Relaxed crystal structures

TaAlSi (Fdd2), relaxed in r2SCAN+rVV10:
{"group": "Fdd2", "cell": {"a": 4.955, "b": 8.823, "c": 8.377}, "sites": [["Ta", "8a", 0, 0, 0], ["Al", "8a", 0, 0, 0.341], ["Si", "8a", 0, 0, 0.6678]]}

TiTa2Si6 (C222), relaxed in r2SCAN+rVV10:
{"group": "C222", "cell": {"a": 4.736, "b": 8.235, "c": 6.549}, "sites": [["Ti", "2c", 0.5, 0, 0.5], ["Ta", "4k", 0.25, 0.25, 0.8341], ["Si", "4h", 0, 0.1561, 0.5], ["Si", "8l", 0.2439, 0.9204, 0.8306]]}

TaW2Si6 (C222), relaxed in r2SCAN+rVV10:
{"group": "C222", "cell": {"a": 4.668, "b": 8.03, "c": 6.53}, "sites": [["Ta", "2c", 0.5, 0, 0.5], ["W", "4k", 0.25, 0.25, 0.835], ["Si", "4h", 0, 0.162, 0.5], ["Si", "8l", 0.2419, 0.9186, 0.8343]]}

TaGa3 (I4/mmm), relaxed in r2SCAN+rVV10:
{"group": "I4/mmm", "cell": {"a": 3.777, "c": 8.637}, "sites": [["Ta", "2a", 0, 0, 0], ["Ga", "2b", 0, 0, 0.5], ["Ga", "4d", 0, 0.5, 0.25]]}

HfTaGa6 (P4/mmm), relaxed in r2SCAN+rVV10:
{"group": "P4/mmm", "cell": {"a": 3.803, "c": 8.833}, "sites": [["Ta", "1a", 0, 0, 0], ["Hf", "1d", 0.5, 0.5, 0.5], ["Ga", "1b", 0, 0, 0.5], ["Ga", "1c", 0.5, 0.5, 0], ["Ga", "4i", 0, 0.5, 0.2457]]}

Ta2MoSi6 (C222), relaxed in r2SCAN+rVV10:
{"group": "C222", "cell": {"a": 4.694, "b": 8.226, "c": 6.518}, "sites": [["Mo", "2c", 0.5, 0, 0.5], ["Ta", "4k", 0.25, 0.25, 0.8353], ["Si", "4h", 0, 0.1601, 0.5], ["Si", "8l", 0.2408, 0.9221, 0.8312]]}

TiTa2Si6 (P6222), relaxed in r2SCAN+rVV10:
{"group": "P6_222", "cell": {"a": 8.215, "c": 6.555}, "sites": [["Ti", "3d", 0.5, 0, 0.5], ["Ta", "6j", 0.1672, 0.3344, 0.5], ["Si", "6h", 0.1599, 0, 0.5], ["Si", "12k", 0.827, 0.3339, 0.4975]]}

TiTa2Si6 (Cmcm), relaxed in r2SCAN+rVV10:
{"group": "Cmcm", "cell": {"a": 10.611, "b": 13.877, "c": 3.561}, "sites": [["Ti", "4c", 0, 0.1036, 0.25], ["Ta", "8g", 0.3356, 0.1095, 0.25], ["Si", "4c", 0, 0.4422, 0.25], ["Si", "8g", 0.3338, 0.4424, 0.25], ["Si", "4c", 0, 0.756, 0.25], ["Si", "8g", 0.3356, 0.7473, 0.25]]}
